Relaxed crystal structures

SnBr2 (Pnma), relaxed in r2SCAN+rVV10:
{"group": "Pnma", "cell": {"a": 8.407, "b": 4.446, "c": 9.893}, "sites": [["Sn", "4c", 0.2242, 0.25, 0.0648], ["Br", "4c", 0.1428, 0.25, 0.4173], ["Br", "4c", 0.0193, 0.25, 0.8452]]}

Sn3Se2Br2 (R-3m), relaxed in r2SCAN+rVV10:
{"group": "R-3m", "cell": {"a": 4.252, "c": 39.902}, "sites": [["Sn", "3a", 0, 0, 0], ["Sn", "6c", 0, 0, 0.4203], ["Se", "6c", 0, 0, 0.2899], ["Br", "6c", 0, 0, 0.1296]]}

Sn3Se2Br2 (C2/m), relaxed in r2SCAN+rVV10:
{"group": "C2/m", "cell": {"a": 14.15, "b": 4.224, "c": 7.294, "beta": 95.21}, "sites": [["Sn", "2a", 0, 0, 0], ["Sn", "4i", 0.2573, 0, 0.7606], ["Se", "4i", 0.6375, 0, 0.8999], ["Br", "4i", 0.8971, 0, 0.6348]]}

Sn3S2Br2 (C2/m), relaxed in r2SCAN+rVV10:
{"group": "C2/m", "cell": {"a": 16.136, "b": 4.069, "c": 6.262, "beta": 105.6}, "sites": [["Sn", "2a", 0, 0, 0], ["Sn", "4i", 0.2487, 0, 0.7672], ["S", "4i", 0.1629, 0, 0.3398], ["Br", "4i", 0.5783, 0, 0.7731]]}

Sn2SeBr2 (C2/m), relaxed in r2SCAN+rVV10:
{"group": "C2/m", "cell": {"a": 14.386, "b": 4.189, "c": 12.558, "beta": 125.06}, "sites": [["Sn", "4i", 0.8616, 0, 0.9806], ["Sn", "4i", 0.5227, 0, 0.6491], ["Se", "4i", 0.1963, 0, 0.8472], ["Br", "4i", 0.8627, 0, 0.5063], ["Br", "4i", 0.5474, 0, 0.1911]]}

Sn2SeBr2 (P21/m), relaxed in r2SCAN+rVV10:
{"group": "P2_1/m", "cell": {"a": 11.828, "b": 4.171, "c": 6.362, "beta": 99.7}, "sites": [["Sn", "2e", 0.163, 0.25, 0.0457], ["Sn", "2e", 0.5017, 0.25, 0.779], ["Se", "2e", 0.3747, 0.25, 0.3633], ["Br", "2e", 0.2718, 0.75, 0.8104], ["Br", "2e", 0.0591, 0.75, 0.2815]]}

CsSnCl3 (R3m), relaxed in r2SCAN+rVV10:
{"group": "R3m", "cell": {"a": 7.911, "c": 9.406}, "sites": [["Cs", "3a", 0, 0, 0], ["Sn", "3a", 0, 0, 0.4998], ["Cl", "9b", 0.1566, 0.3132, 0.3349]]}
